Relaxed structures: Hf2Co6B

One point defect at a time was put into Hf2Co6B: B vacancy; Hf-on-Co antisite (13-fold site); Co-on-Hf antisite. The perfect cell has 36 atoms. Its lattice was held, and the atoms relaxed.

Hf2Co6B (P4/mmm), spin-polarized, relaxed in r2SCAN:
{"group": "P4/mmm", "cell": {"a": 3.812, "c": 7.297}, "sites": [["B", "1c", 0.5, 0.5, 0], ["Co", "2e", 0, 0.5, 0.5], ["Co", "2f", 0, 0.5, 0], ["Co", "2h", 0.5, 0.5, 0.2667], ["Hf", "2g", 0, 0, 0.259]]}

Hf2Co6B (P4/mmm), spin-polarized, relaxed in PBEsol:
{"group": "P4/mmm", "cell": {"a": 3.797, "c": 7.23}, "sites": [["B", "1c", 0.5, 0.5, 0], ["Co", "2e", 0, 0.5, 0.5], ["Co", "2f", 0, 0.5, 0], ["Co", "2h", 0.5, 0.5, 0.268], ["Hf", "2g", 0, 0, 0.258]]}

A neutral B vacancy in Hf2Co6B (P4/mmm), 36-atom cell, spin-polarized, relaxed in r2SCAN:
{"group": "I4/mmm", "cell": {"a": 7.625, "c": 14.594}, "sites": [["B", "2a", 0, 0, 0], ["B", "4c", 0, 0.5, 0], ["Co", "4e", 0, 0, 0.133], ["Co", "4e", 0, 0, 0.3726], ["Co", "8g", 0, 0.5, 0.1332], ["Co", "8i", 0, 0.2499, 0], ["Co", "8j", 0, 0.2406, 0.5], ["Co", "16n", 0, 0.249, 0.2513], ["Hf", "16m", 0.248, 0.248, 0.1282]]}

A neutral B vacancy in Hf2Co6B (P4/mmm), 36-atom cell, spin-polarized, relaxed in PBEsol:
{"group": "I4/mmm", "cell": {"a": 7.594, "c": 14.46}, "sites": [["B", "2a", 0, 0, 0], ["B", "4c", 0, 0.5, 0], ["Co", "4e", 0, 0, 0.1337], ["Co", "4e", 0, 0, 0.3708], ["Co", "8g", 0, 0.5, 0.1347], ["Co", "8i", 0, 0.25, 0], ["Co", "8j", 0, 0.2392, 0.5], ["Co", "16n", 0, 0.248, 0.25], ["Hf", "16m", 0.2487, 0.2487, 0.3726]]}

A neutral Hf-on-Co antisite (13-fold site) in Hf2Co6B (P4/mmm), 36-atom cell, spin-polarized, relaxed in r2SCAN:
{"group": "I4mm", "cell": {"a": 7.625, "c": 14.594}, "sites": [["B", "2a", 0, 0, 0.2445], ["B", "2a", 0, 0, 0.744], ["B", "4b", 0, 0.5, 0.2513], ["Co", "2a", 0, 0, 0.1159], ["Co", "2a", 0, 0, 0.6104], ["Co", "2a", 0, 0, 0.8778], ["Co", "4b", 0, 0.5, 0.1195], ["Co", "4b", 0, 0.5, 0.3825], ["Co", "8d", 0, 0.2465, 0.0019], ["Co", "8d", 0, 0.2492, 0.253], ["Co", "8d", 0, 0.2496, 0.7453], ["Co", "8d", 0, 0.2749, 0.4997], ["Hf", "2a", 0, 0, 0.4074], ["Hf", "8c", 0.2334, 0.2334, 0.8776], ["Hf", "8c", 0.247, 0.247, 0.1207]]}

A neutral Hf-on-Co antisite (13-fold site) in Hf2Co6B (P4/mmm), 36-atom cell, spin-polarized, relaxed in PBEsol:
{"group": "I4mm", "cell": {"a": 7.594, "c": 14.46}, "sites": [["B", "2a", 0, 0, 0.2453], ["B", "2a", 0, 0, 0.7437], ["B", "4b", 0, 0.5, 0.2513], ["Co", "2a", 0, 0, 0.1147], ["Co", "2a", 0, 0, 0.6113], ["Co", "2a", 0, 0, 0.8787], ["Co", "4b", 0, 0.5, 0.1195], ["Co", "4b", 0, 0.5, 0.3825], ["Co", "8d", 0, 0.2489, 0.252], ["Co", "8d", 0, 0.2494, 0.0017], ["Co", "8d", 0, 0.2498, 0.7461], ["Co", "8d", 0, 0.2757, 0.4996], ["Hf", "2a", 0, 0, 0.4123], ["Hf", "8c", 0.2347, 0.2347, 0.8768], ["Hf", "8c", 0.2489, 0.2489, 0.1207]]}

A neutral Co-on-Hf antisite in Hf2Co6B (P4/mmm), 36-atom cell, spin-polarized, relaxed in r2SCAN (doubtful):
{"group": "I4mm", "cell": {"a": 7.625, "c": 14.594}, "sites": [["B", "8c", 0.2497, 0.2497, 0.4995], ["Co", "2a", 0, 0, 0.1308], ["Co", "8c", 0.2441, 0.2441, 0.135], ["Co", "8c", 0.2495, 0.2495, 0.3658], ["Co", "8d", 0, 0.2393, 0.2447], ["Co", "8d", 0, 0.241, 0.0037], ["Co", "8d", 0, 0.2526, 0.7494], ["Co", "8d", 0, 0.2539, 0.5009], ["Hf", "2a", 0, 0, 0.3754], ["Hf", "2a", 0, 0, 0.6281], ["Hf", "2a", 0, 0, 0.8698], ["Hf", "4b", 0, 0.5, 0.1281], ["Hf", "4b", 0, 0.5, 0.372]]}

A neutral Co-on-Hf antisite in Hf2Co6B (P4/mmm), 36-atom cell, spin-polarized, relaxed in PBEsol:
{"group": "I4mm", "cell": {"a": 7.594, "c": 14.46}, "sites": [["B", "8c", 0.2499, 0.2499, 0.9984], ["Co", "2a", 0, 0, 0.1323], ["Co", "8c", 0.243, 0.243, 0.134], ["Co", "8c", 0.2491, 0.2491, 0.365], ["Co", "8d", 0, 0.2391, 0.2449], ["Co", "8d", 0, 0.2431, 0.0051], ["Co", "8d", 0, 0.2503, 0.7495], ["Co", "8d", 0, 0.2507, 0.5013], ["Hf", "2a", 0, 0, 0.3735], ["Hf", "2a", 0, 0, 0.6292], ["Hf", "2a", 0, 0, 0.8709], ["Hf", "4b", 0, 0.5, 0.1292], ["Hf", "4b", 0, 0.5, 0.3714]]}
